Relaxed structures from a DFT study of interstitial O in Al2O3 (R-3c)

They can include metastable forms and reference structures, such as a clean host or a free molecule. Learned potentials proposed many of the starting structures, and made any amorphous part.

A periodic cell (Al76O115, charge +1, net moment 1 μB), relaxed in HSE06:
191
Lattice="4.7529 10.9763 -4.3267 7.1293 -9.6043 -4.3267 -11.8822 -1.372 -4.3267" pbc="T T T"
O -0.728 -1.495 -11.898
O 1.636 0.099 -11.904
O -0.923 1.367 -11.91
Al -0.006 -0.006 -11.066
Al 0.001 -2.748 -10.576
Al -2.362 1.373 -10.593
Al 2.368 1.36 -10.565
O -4.019 1.256 -9.755
O -1.62 2.864 -9.769
O -3.817 4.12 -9.758
O -1.687 -5.362 -9.707
O -3.851 -4.11 -9.728
O 0.918 -4.137 -9.713
O -1.653 -2.858 -9.73
O 3.101 -2.86 -9.736
O -4.025 -1.259 -9.736
O 0.732 -1.27 -9.736
O 5.482 -1.266 -9.734
O -1.449 0.001 -9.745
O 3.297 -0.009 -9.727
O 0.732 1.251 -9.742
O 5.474 1.256 -9.734
O 3.1 2.851 -9.731
O 0.921 4.121 -9.735
O -1.644 5.389 -9.745
Al -4.745 2.747 -8.994
Al -4.771 -5.492 -8.895
Al -2.369 -1.364 -8.9
Al 2.38 -1.375 -8.89
Al 7.131 -1.373 -8.892
Al 0.017 2.737 -8.904
Al 4.747 2.735 -8.886
Al -2.376 6.869 -8.893
Al -0.125 -5.326 -8.757
Al -2.322 4.138 -8.457
Al -4.763 -8.231 -8.415
Al -2.45 -4.087 -8.401
Al 2.379 -4.098 -8.401
Al -4.74 -0.006 -8.42
Al 0.02 -0.016 -8.426
Al 4.752 -0.007 -8.406
Al 9.506 -0.003 -8.415
Al 2.379 4.123 -8.399
Al -4.755 8.223 -8.412
O -3.164 2.695 -7.676
O -3.111 -8.349 -7.571
O -5.485 -6.743 -7.584
O -3.315 -5.484 -7.561
O -5.489 -4.22 -7.57
O 4.024 -4.232 -7.576
O -3.127 -2.616 -7.564
O 1.642 -2.629 -7.566
O 6.404 -2.633 -7.57
O -5.681 -1.352 -7.559
O -0.918 -1.374 -7.576
O 3.834 -1.381 -7.571
O 8.585 -1.372 -7.568
O -3.084 -0.12 -7.591
O 1.658 -0.117 -7.574
O 6.4 -0.113 -7.571
O -5.449 1.504 -7.555
O -0.675 1.473 -7.587
O 4.029 1.479 -7.568
O 8.779 1.482 -7.581
O 1.471 2.746 -7.57
O 6.208 2.74 -7.57
O -5.422 3.978 -7.576
O -0.703 4.008 -7.581
O 4.027 4.003 -7.566
O 8.776 4.002 -7.583
O -7.846 5.584 -7.555
O -3.089 5.596 -7.59
O 1.651 5.607 -7.562
O -5.673 6.849 -7.566
O -0.918 6.867 -7.571
O -3.108 8.112 -7.567
O -0.957 -9.649 -7.546
O -0.752 -6.735 -7.528
O 1.406 -5.419 -7.511
O -0.798 -4.183 -7.522
Al -7.127 -6.86 -6.757
Al -7.154 1.321 -6.805
Al -2.405 -6.859 -6.708
Al 2.356 -6.846 -6.728
Al -4.769 -2.736 -6.722
Al -0.002 -2.72 -6.704
Al 4.755 -2.748 -6.729
Al 9.504 -2.739 -6.725
Al -2.266 1.302 -6.748
Al 2.381 1.366 -6.733
Al 7.134 1.369 -6.739
Al -4.735 5.496 -6.741
Al 0.008 5.496 -6.729
Al 4.75 5.49 -6.729
Al -2.377 9.579 -6.711
Al -4.433 2.731 -6.472
Al -4.754 -5.477 -6.251
Al 4.743 -5.489 -6.252
Al 7.124 -1.368 -6.251
Al 4.75 2.737 -6.255
Al 0.03 2.757 -6.254
Al 7.132 6.869 -6.256
Al 2.368 -9.609 -6.248
Al -0.013 -5.483 -6.173
Al -7.136 -1.369 -6.246
Al -2.381 -1.386 -6.247
Al 2.382 -1.373 -6.249
Al -9.528 2.744 -6.241
Al -2.369 6.851 -6.25
Al 2.381 6.862 -6.239
O -3.721 1.315 -5.472
O -3.92 4.264 -5.487
O 3.092 -8.119 -5.422
O 0.914 -6.864 -5.394
O 5.662 -6.862 -5.42
O -1.661 -5.594 -5.381
O 3.095 -5.6 -5.414
O 7.844 -5.602 -5.408
O -8.776 -4.001 -5.407
O -4.032 -3.994 -5.404
O 0.715 -3.993 -5.381
O 5.472 -4.005 -5.413
O -6.215 -2.726 -5.402
O -1.461 -2.736 -5.391
O 3.296 -2.745 -5.409
O -8.778 -1.479 -5.406
O -4.033 -1.475 -5.408
O 0.737 -1.486 -5.402
O 5.479 -1.482 -5.407
O -1.604 0.085 -5.421
O 3.107 0.11 -5.412
O -6.414 0.189 -5.413
O -8.609 1.36 -5.394
O 0.931 1.372 -5.409
O 5.677 1.379 -5.397
O -1.616 2.628 -5.421
O 3.11 2.632 -5.403
O -6.732 2.738 -5.408
O 0.741 4.234 -5.404
O 5.48 4.223 -5.412
O -1.436 5.494 -5.409
O 3.307 5.487 -5.398
O 5.491 6.741 -5.395
O 0.736 6.752 -5.401
O 3.105 8.343 -5.401
O 0.917 9.604 -5.412
O -5.465 2.752 -5.047
Al 4.744 -8.236 -4.58
Al -2.387 -4.105 -4.552
Al 2.376 -4.112 -4.564
Al -9.551 -0.023 -4.568
Al -4.746 0.013 -4.578
Al 0.017 -0.007 -4.564
Al 4.752 -0.005 -4.573
Al -2.332 4.118 -4.562
Al 2.382 4.117 -4.566
Al 4.752 8.229 -4.566
Al 2.372 -6.863 -4.087
Al -4.755 -2.735 -4.08
Al -0.003 -2.743 -4.068
Al 4.748 -2.739 -4.087
Al -2.36 1.368 -4.101
Al 2.362 1.37 -4.099
Al 0.013 5.495 -4.084
Al 4.77 5.484 -4.082
Al -7.245 1.313 -3.989
O 3.83 -4.114 -3.252
O -5.494 -1.249 -3.252
O -3.31 0.012 -3.255
O 4.012 1.244 -3.257
O -0.727 1.258 -3.251
O -3.128 2.857 -3.276
O 1.647 -5.378 -3.242
O -0.923 -4.112 -3.23
O 1.649 -2.855 -3.236
O -3.108 -2.849 -3.24
O -0.729 -1.259 -3.237
O 4.025 -1.257 -3.242
O 1.456 0 -3.243
O -5.533 1.263 -3.242
O 1.651 2.855 -3.241
O -0.92 4.116 -3.248
O 3.841 4.107 -3.241
O 1.657 5.375 -3.234
Al -2.383 -1.367 -2.405
Al 2.377 -1.371 -2.402
Al -0.006 2.739 -2.407
Al -0.008 -0.009 -1.925
O 0.922 -1.375 -1.079
O -1.656 -0.114 -1.088
O 0.71 1.48 -1.087

A periodic cell (Al76O115), relaxed in HSE06:
191
Lattice="4.7529 10.9763 -4.3267 7.1293 -9.6043 -4.3267 -11.8822 -1.372 -4.3267" pbc="T T T"
O -0.728 -1.485 -11.906
O 1.649 0.112 -11.905
O -0.92 1.373 -11.898
Al 0 -0.006 -11.063
Al -0.002 -2.747 -10.582
Al -2.378 1.372 -10.577
Al 2.379 1.366 -10.58
O 0.722 -1.269 -9.756
O 3.308 -0.009 -9.753
O -1.645 -5.369 -9.725
O -3.831 -4.113 -9.728
O 0.921 -4.118 -9.739
O -1.648 -2.853 -9.732
O 3.104 -2.861 -9.744
O -4.026 -1.259 -9.733
O 5.484 -1.261 -9.739
O -1.457 -0.004 -9.742
O -4.026 1.261 -9.734
O 0.729 1.258 -9.74
O 5.485 1.258 -9.739
O 3.099 2.845 -9.723
O -1.656 2.868 -9.747
O -3.836 4.12 -9.736
O 0.917 4.109 -9.726
O -1.654 5.383 -9.736
Al -4.755 -5.484 -8.887
Al 0.004 -5.486 -8.889
Al -2.376 -1.371 -8.894
Al 2.377 -1.388 -8.919
Al 7.132 -1.36 -8.891
Al -4.752 2.745 -8.892
Al -0.015 2.735 -8.908
Al 4.757 2.736 -8.894
Al -2.38 6.867 -8.899
Al -4.753 -8.225 -8.406
Al -2.377 -4.117 -8.409
Al 2.378 -4.127 -8.414
Al -4.754 0.001 -8.412
Al -0.003 0.003 -8.423
Al 4.76 -0.018 -8.426
Al 9.505 0.003 -8.411
Al -2.385 4.126 -8.42
Al 2.37 4.108 -8.403
Al -4.754 8.235 -8.421
O 1.696 -0.169 -7.667
O -0.92 -9.604 -7.572
O -3.104 -8.344 -7.566
O -0.728 -6.753 -7.563
O -5.483 -6.745 -7.564
O -3.299 -5.487 -7.562
O 1.456 -5.497 -7.573
O -5.484 -4.227 -7.573
O -0.728 -4.236 -7.57
O 4.03 -4.234 -7.573
O 1.652 -2.658 -7.574
O -3.104 -2.633 -7.571
O 6.407 -2.629 -7.569
O -5.675 -1.373 -7.574
O -0.913 -1.368 -7.564
O 3.846 -1.388 -7.575
O 8.586 -1.363 -7.566
O -3.105 -0.115 -7.572
O 6.403 -0.112 -7.572
O -5.478 1.486 -7.57
O -0.774 1.519 -7.629
O 4.041 1.471 -7.587
O 8.777 1.485 -7.569
O 6.208 2.741 -7.569
O -3.303 2.752 -7.576
O -5.479 4.008 -7.572
O -0.729 4.044 -7.578
O 4.021 3.993 -7.565
O 8.776 4.003 -7.573
O -7.856 5.604 -7.57
O -3.107 5.606 -7.576
O 1.647 5.605 -7.577
O -5.673 6.861 -7.581
O -0.927 6.877 -7.577
O -3.106 8.124 -7.58
O 1.444 2.731 -7.539
Al 2.414 1.316 -6.799
Al -7.133 -6.86 -6.733
Al -2.379 -6.863 -6.723
Al 2.38 -6.863 -6.73
Al 0.003 -2.764 -6.73
Al 4.761 -2.75 -6.732
Al -4.757 -2.746 -6.733
Al 9.507 -2.734 -6.727
Al -7.118 1.389 -6.717
Al -2.381 1.375 -6.737
Al 7.13 1.371 -6.729
Al -4.754 5.491 -6.734
Al 0.004 5.542 -6.728
Al 4.756 5.477 -6.725
Al -2.375 9.605 -6.736
Al 2.377 -9.604 -6.252
Al 4.757 -5.492 -6.251
Al -2.382 -1.381 -6.251
Al 2.381 -1.396 -6.257
Al -0.045 2.868 -6.277
Al -2.381 6.865 -6.255
Al 7.128 6.862 -6.251
Al -4.757 -5.491 -6.246
Al -0.003 -5.508 -6.247
Al -7.126 -1.368 -6.249
Al 7.131 -1.371 -6.247
Al -4.748 2.749 -6.249
Al 4.753 2.743 -6.243
Al -9.503 2.761 -6.223
Al 2.381 6.862 -6.249
O 0.81 0.822 -5.865
O 3.107 -8.123 -5.408
O 0.923 -6.872 -5.406
O 5.676 -6.857 -5.401
O -1.654 -5.612 -5.404
O 3.107 -5.607 -5.41
O 7.853 -5.59 -5.386
O -8.78 -3.998 -5.415
O -4.032 -4.007 -5.409
O 0.726 -4.05 -5.401
O 5.483 -4.007 -5.411
O -1.463 -2.763 -5.412
O 3.302 -2.755 -5.409
O -6.212 -2.741 -5.414
O 0.733 -1.584 -5.397
O -8.783 -1.476 -5.42
O -4.031 -1.487 -5.411
O 5.482 -1.486 -5.408
O -6.398 0.114 -5.405
O -1.676 0.095 -5.388
O 3.106 0.118 -5.413
O -8.571 1.382 -5.389
O -3.835 1.373 -5.409
O 5.673 1.371 -5.407
O -6.395 2.637 -5.404
O -1.674 2.646 -5.429
O 3.106 2.622 -5.402
O -4.026 4.231 -5.408
O 5.482 4.227 -5.407
O 0.734 4.324 -5.42
O -1.461 5.503 -5.408
O 3.303 5.491 -5.406
O 5.481 6.749 -5.409
O 0.729 6.787 -5.415
O 3.104 8.342 -5.409
O 0.921 9.609 -5.407
O 0.812 1.92 -4.95
Al 4.753 -8.232 -4.565
Al -2.386 -4.126 -4.569
Al 2.381 -4.129 -4.568
Al -9.502 0.006 -4.564
Al -4.752 0.001 -4.568
Al 4.753 -0.004 -4.573
Al -2.379 4.122 -4.566
Al 2.382 4.135 -4.557
Al 4.753 8.235 -4.571
Al -0.046 -0.128 -4.541
Al 2.376 -6.867 -4.086
Al 0.005 -2.802 -4.089
Al -4.753 -2.736 -4.093
Al 4.75 -2.745 -4.089
Al -7.126 1.372 -4.081
Al -2.379 1.367 -4.081
Al 0.006 5.504 -4.086
Al 4.758 5.495 -4.083
Al 2.415 1.424 -4.016
O 4.02 -1.255 -3.252
O 1.445 0.009 -3.278
O -0.909 4.109 -3.254
O 1.65 -5.385 -3.242
O -0.924 -4.136 -3.241
O 3.832 -4.118 -3.248
O -3.104 -2.857 -3.25
O 1.651 -2.868 -3.242
O -5.482 -1.26 -3.248
O -0.728 -1.302 -3.24
O -3.304 -0.007 -3.242
O -0.773 1.222 -3.189
O -5.479 1.26 -3.244
O 4.042 1.269 -3.229
O -3.102 2.856 -3.245
O 3.847 4.13 -3.24
O 1.653 5.4 -3.24
O 1.698 2.911 -3.148
Al -2.385 -1.379 -2.399
Al 2.37 -1.369 -2.415
Al 0 2.739 -2.393
Al -0.012 0.008 -1.909
O 0.92 -1.366 -1.092
O -1.653 -0.122 -1.07
O 0.731 1.485 -1.077

A periodic cell (Al76O115), relaxed in HSE06:
191
Lattice="4.7529 10.9763 -4.3267 7.1293 -9.6043 -4.3267 -11.8822 -1.372 -4.3267" pbc="T T T"
O -0.733 -1.5 -11.885
O 1.655 0.109 -11.893
O -0.925 1.372 -11.898
Al -0.001 -0.008 -11.063
Al -0.001 -2.748 -10.566
Al -2.382 1.372 -10.58
Al 2.389 1.377 -10.586
O -1.462 -0.011 -9.756
O 0.73 1.258 -9.775
O -1.658 2.888 -9.784
O 3.127 2.87 -9.768
O 0.919 4.147 -9.796
O -1.662 5.396 -9.754
O -1.647 -5.377 -9.737
O -3.833 -4.113 -9.742
O 0.922 -4.118 -9.726
O -1.65 -2.858 -9.729
O 3.104 -2.857 -9.728
O -4.031 -1.259 -9.731
O 0.723 -1.265 -9.744
O 5.486 -1.266 -9.735
O 3.313 0.001 -9.75
O -4.029 1.26 -9.73
O 5.49 1.259 -9.74
O -3.843 4.114 -9.739
Al 0.008 2.76 -8.994
Al -4.751 -5.484 -8.903
Al 0.003 -5.486 -8.894
Al -2.375 -1.368 -8.896
Al 2.375 -1.368 -8.906
Al 7.131 -1.38 -8.889
Al -4.758 2.741 -8.89
Al 4.763 2.748 -8.907
Al -2.376 6.866 -8.893
Al 2.391 4.152 -8.463
Al -4.752 -8.225 -8.406
Al -2.371 -4.107 -8.417
Al 2.377 -4.111 -8.406
Al -4.754 -0.003 -8.411
Al -0.006 0.023 -8.43
Al 4.766 -0.013 -8.428
Al 9.502 -0.005 -8.391
Al -2.398 4.132 -8.445
Al -4.759 8.222 -8.386
O 1.691 -0.126 -7.657
O -0.831 1.547 -7.735
O 1.462 2.804 -7.726
O -0.912 -9.603 -7.571
O -3.096 -8.34 -7.576
O -5.483 -6.733 -7.584
O -0.721 -6.737 -7.579
O -3.294 -5.471 -7.59
O 1.459 -5.484 -7.568
O -5.48 -4.216 -7.581
O -0.723 -4.218 -7.57
O 4.03 -4.229 -7.573
O -3.097 -2.625 -7.572
O 1.647 -2.63 -7.56
O 6.401 -2.638 -7.575
O -5.672 -1.374 -7.573
O -0.914 -1.35 -7.565
O 3.842 -1.369 -7.569
O 8.58 -1.377 -7.566
O -3.106 -0.112 -7.566
O 6.403 -0.114 -7.57
O -5.476 1.481 -7.567
O 4.053 1.485 -7.597
O 8.767 1.484 -7.564
O 6.208 2.745 -7.572
O -3.306 2.759 -7.578
O -5.486 4.001 -7.57
O 4.023 3.999 -7.578
O 8.77 4.003 -7.577
O -0.743 4.081 -7.627
O -7.861 5.587 -7.564
O -3.108 5.603 -7.573
O 1.647 5.614 -7.588
O -5.675 6.844 -7.553
O -0.925 6.88 -7.576
O -3.105 8.115 -7.564
Al 2.417 1.419 -6.857
Al -7.131 -6.857 -6.752
Al -2.378 -6.848 -6.757
Al 2.381 -6.858 -6.73
Al 9.5 -2.753 -6.732
Al -4.748 -2.737 -6.735
Al 0 -2.733 -6.726
Al 4.75 -2.743 -6.733
Al -7.114 1.382 -6.712
Al -2.379 1.381 -6.748
Al 7.123 1.374 -6.729
Al -4.755 5.48 -6.725
Al 0.006 5.541 -6.742
Al 4.751 5.471 -6.724
Al -2.373 9.603 -6.735
Al -0.098 2.889 -6.414
Al 2.379 -9.606 -6.25
Al -4.763 -5.467 -6.272
Al 0.006 -5.483 -6.256
Al 2.37 -1.352 -6.252
Al 4.758 -5.489 -6.248
Al -7.119 -1.375 -6.237
Al -2.374 -1.364 -6.249
Al 7.127 -1.371 -6.25
Al -9.505 2.738 -6.235
Al -4.746 2.747 -6.249
Al 4.742 2.743 -6.246
Al 2.384 6.846 -6.247
Al 7.119 6.846 -6.248
Al -2.384 6.86 -6.249
O 0.783 1.387 -6.088
O 3.108 -8.122 -5.412
O 0.926 -6.856 -5.412
O 5.67 -6.848 -5.387
O -1.645 -5.583 -5.419
O 3.107 -5.599 -5.411
O 7.854 -5.596 -5.398
O -8.78 -4.02 -5.4
O -4.027 -3.994 -5.417
O 0.732 -4.006 -5.401
O 5.48 -3.998 -5.415
O -6.204 -2.742 -5.408
O -1.451 -2.74 -5.404
O 3.293 -2.736 -5.408
O -8.756 -1.497 -5.376
O -4.022 -1.479 -5.409
O 0.725 -1.476 -5.379
O 5.476 -1.479 -5.411
O -6.389 0.114 -5.403
O -1.641 0.107 -5.38
O 3.057 0.132 -5.391
O -8.567 1.371 -5.391
O -3.821 1.374 -5.407
O 5.659 1.371 -5.408
O -6.391 2.636 -5.405
O -1.642 2.638 -5.435
O 3.055 2.606 -5.424
O -4.024 4.23 -5.408
O 0.721 4.216 -5.435
O 5.474 4.215 -5.406
O -1.454 5.487 -5.413
O 3.291 5.467 -5.407
O 0.728 6.744 -5.413
O 5.472 6.733 -5.402
O 3.092 8.319 -5.389
O 0.913 9.597 -5.402
O 0.784 1.354 -4.728
Al 4.751 -8.233 -4.563
Al -2.386 -4.104 -4.57
Al 2.388 -4.117 -4.567
Al -9.492 -0.005 -4.556
Al -4.747 0.003 -4.564
Al 4.745 -0.006 -4.571
Al -2.378 4.113 -4.568
Al 2.365 4.089 -4.561
Al 4.742 8.208 -4.545
Al -0.097 -0.148 -4.402
Al 2.376 -6.863 -4.088
Al 0.011 -2.8 -4.073
Al -4.753 -2.734 -4.092
Al 4.751 -2.74 -4.09
Al -7.122 1.374 -4.08
Al -2.377 1.365 -4.067
Al -0.003 5.478 -4.089
Al 4.745 5.476 -4.082
Al 2.418 1.321 -3.959
O 3.83 -4.117 -3.254
O -3.104 2.859 -3.251
O -0.915 4.096 -3.25
O 1.645 5.372 -3.254
O 1.646 -5.385 -3.244
O -0.924 -4.139 -3.24
O -3.108 -2.859 -3.243
O 1.65 -2.876 -3.228
O -5.482 -1.259 -3.247
O -0.741 -1.34 -3.189
O 4.025 -1.262 -3.239
O -3.304 -0.015 -3.236
O -5.475 1.264 -3.244
O 4.054 1.255 -3.218
O 1.691 2.867 -3.158
O 3.84 4.105 -3.245
O 1.463 -0.063 -3.09
O -0.83 1.196 -3.08
Al -2.396 -1.391 -2.37
Al 2.392 -1.411 -2.355
Al -0.006 2.721 -2.386
Al 0.009 -0.017 -1.822
O 0.917 -1.404 -1.02
O -1.657 -0.146 -1.031
O 0.731 1.486 -1.04

A periodic cell (Al76O115, charge -2), relaxed in HSE06:
191
Lattice="4.7529 10.9763 -4.3267 7.1293 -9.6043 -4.3267 -11.8822 -1.372 -4.3267" pbc="T T T"
O -0.723 -1.494 -11.9
O 1.638 0.119 -11.895
O -0.909 1.376 -11.899
Al -0.017 -0.007 -10.968
Al 0.008 -2.741 -10.583
Al -2.371 1.379 -10.581
Al 2.362 1.362 -10.577
O 3.135 -2.888 -9.759
O 0.75 -1.301 -9.785
O -1.493 -0.011 -9.798
O 3.338 -0.025 -9.789
O -1.671 2.908 -9.788
O -1.627 -5.341 -9.706
O -3.822 -4.094 -9.717
O 0.936 -4.123 -9.741
O -1.639 -2.843 -9.722
O -4.031 -1.252 -9.726
O 5.5 -1.275 -9.744
O -4.037 1.265 -9.732
O 0.744 1.256 -9.673
O 5.487 1.252 -9.734
O 3.105 2.847 -9.736
O -3.848 4.132 -9.74
O 0.917 4.118 -9.737
O -1.658 5.402 -9.749
Al 2.386 -1.422 -8.997
Al -4.743 -5.48 -8.882
Al 0.019 -5.476 -8.879
Al 7.14 -1.378 -8.889
Al -2.337 -1.325 -8.9
Al 4.754 2.73 -8.894
Al -4.758 2.751 -8.899
Al -0.048 2.764 -8.873
Al -2.384 6.865 -8.901
Al -4.769 -8.216 -8.503
Al -2.368 -4.091 -8.399
Al 2.401 -4.145 -8.413
Al -4.759 -0.002 -8.413
Al 4.759 -0.035 -8.425
Al 9.51 0.009 -8.399
Al -2.375 4.12 -8.423
Al 2.363 4.109 -8.412
Al -4.765 8.244 -8.416
Al 0.106 0.136 -8.085
O 1.882 -0.25 -7.757
O -0.973 1.572 -7.788
O -0.922 -9.604 -7.57
O -3.116 -8.346 -7.577
O -5.477 -6.724 -7.571
O -0.729 -6.74 -7.557
O 1.46 -5.5 -7.569
O 4.057 -4.258 -7.577
O -5.479 -4.21 -7.575
O -0.716 -4.219 -7.563
O 1.673 -2.689 -7.58
O -3.089 -2.615 -7.562
O 6.433 -2.645 -7.563
O -5.683 -1.369 -7.57
O 3.917 -1.437 -7.581
O 8.589 -1.355 -7.558
O -0.888 -1.339 -7.551
O -3.123 -0.116 -7.563
O 6.404 -0.116 -7.568
O -5.489 1.485 -7.571
O 4.033 1.467 -7.584
O 8.753 1.491 -7.58
O 6.197 2.74 -7.572
O -3.343 2.772 -7.576
O 1.455 2.757 -7.568
O -5.478 4.019 -7.577
O -0.737 4.034 -7.589
O 4.016 3.993 -7.566
O 8.755 4.003 -7.562
O -7.85 5.611 -7.565
O -3.099 5.601 -7.582
O 1.654 5.602 -7.574
O -5.659 6.849 -7.592
O -0.915 6.855 -7.572
O -3.104 8.113 -7.587
O -3.284 -5.46 -7.547
Al 2.369 1.294 -6.818
Al -7.126 -6.859 -6.747
Al -2.392 -6.865 -6.73
Al 2.383 -6.866 -6.723
Al 4.789 -2.781 -6.732
Al -4.748 -2.735 -6.731
Al 0.025 -2.749 -6.725
Al 9.514 -2.715 -6.719
Al -7.132 1.399 -6.718
Al -2.414 1.401 -6.749
Al 7.126 1.378 -6.729
Al -4.743 5.488 -6.741
Al 0.007 5.455 -6.731
Al 4.752 5.485 -6.733
Al -2.383 9.6 -6.742
Al -4.759 -5.488 -6.251
Al -7.131 -1.366 -6.251
Al 2.418 -1.409 -6.309
O 0.625 0.838 -6.345
Al -4.762 2.751 -6.253
Al -2.346 6.846 -6.265
Al 2.376 6.854 -6.251
Al 7.127 6.866 -6.257
Al 2.374 -9.617 -6.248
Al -0.004 -5.496 -6.241
Al 4.796 -5.533 -6.241
Al -2.375 -1.364 -6.243
Al 7.134 -1.361 -6.239
Al 4.721 2.739 -6.246
Al 0.074 2.633 -6.089
Al -9.5 2.794 -6.147
O 3.1 -8.129 -5.412
O 0.918 -6.868 -5.403
O -1.649 -5.606 -5.4
O 3.106 -5.605 -5.413
O 7.881 -5.55 -5.351
O -8.78 -3.996 -5.421
O -4.027 -4.002 -5.406
O 0.729 -4.027 -5.404
O 5.495 -4.006 -5.417
O 3.313 -2.759 -5.414
O -6.213 -2.741 -5.413
O -1.455 -2.748 -5.412
O -8.78 -1.475 -5.409
O -4.033 -1.489 -5.408
O 0.761 -1.534 -5.416
O 5.482 -1.478 -5.399
O -6.403 0.112 -5.408
O -1.684 0.114 -5.392
O 3.052 0.123 -5.419
O -8.547 1.396 -5.354
O -3.86 1.368 -5.408
O 5.651 1.372 -5.408
O -6.39 2.643 -5.393
O -1.681 2.619 -5.427
O 3.051 2.613 -5.398
O -4.019 4.222 -5.409
O 5.478 4.225 -5.421
O 0.764 4.267 -5.401
O -1.445 5.48 -5.405
O 3.31 5.493 -5.408
O 0.733 6.757 -5.41
O 5.48 6.755 -5.413
O 3.096 8.322 -5.401
O 0.909 9.59 -5.409
O 5.639 -6.845 -5.345
Al 0.072 0.099 -4.731
Al 4.763 -8.236 -4.562
Al -2.372 -4.117 -4.565
Al 2.379 -4.123 -4.574
Al -9.523 0.012 -4.568
Al -4.771 -0.011 -4.565
Al 4.721 0.004 -4.573
Al -2.363 4.096 -4.572
Al 4.746 8.245 -4.565
O 0.625 1.896 -4.474
Al 2.415 4.143 -4.509
Al 2.377 -6.868 -4.087
Al -4.754 -2.752 -4.086
Al 0.001 -2.724 -4.086
Al 4.755 -2.74 -4.094
Al -2.416 1.334 -4.071
Al -7.134 1.374 -4.072
Al 0.03 5.487 -4.09
Al 4.773 5.515 -4.09
Al 2.367 1.443 -4
O 3.833 -4.114 -3.256
O -5.501 -1.274 -3.254
O 4.016 -1.253 -3.254
O 1.453 -0.019 -3.251
O -3.118 2.851 -3.253
O -0.882 4.077 -3.265
O 1.646 -5.381 -3.248
O -0.918 -4.122 -3.25
O -3.108 -2.863 -3.247
O 1.653 -2.865 -3.246
O -0.739 -1.296 -3.231
O -3.349 -0.036 -3.245
O -5.491 1.257 -3.237
O 4.03 1.27 -3.234
O 3.909 4.172 -3.236
O 1.671 5.427 -3.231
O 1.878 2.988 -3.058
O -0.976 1.166 -3.031
Al 0.105 2.598 -2.737
Al -2.377 -1.382 -2.398
Al 2.362 -1.369 -2.408
Al -0.049 -0.023 -1.946
O 0.917 -1.371 -1.083
O 0.742 1.49 -1.147
O -1.67 -0.161 -1.03
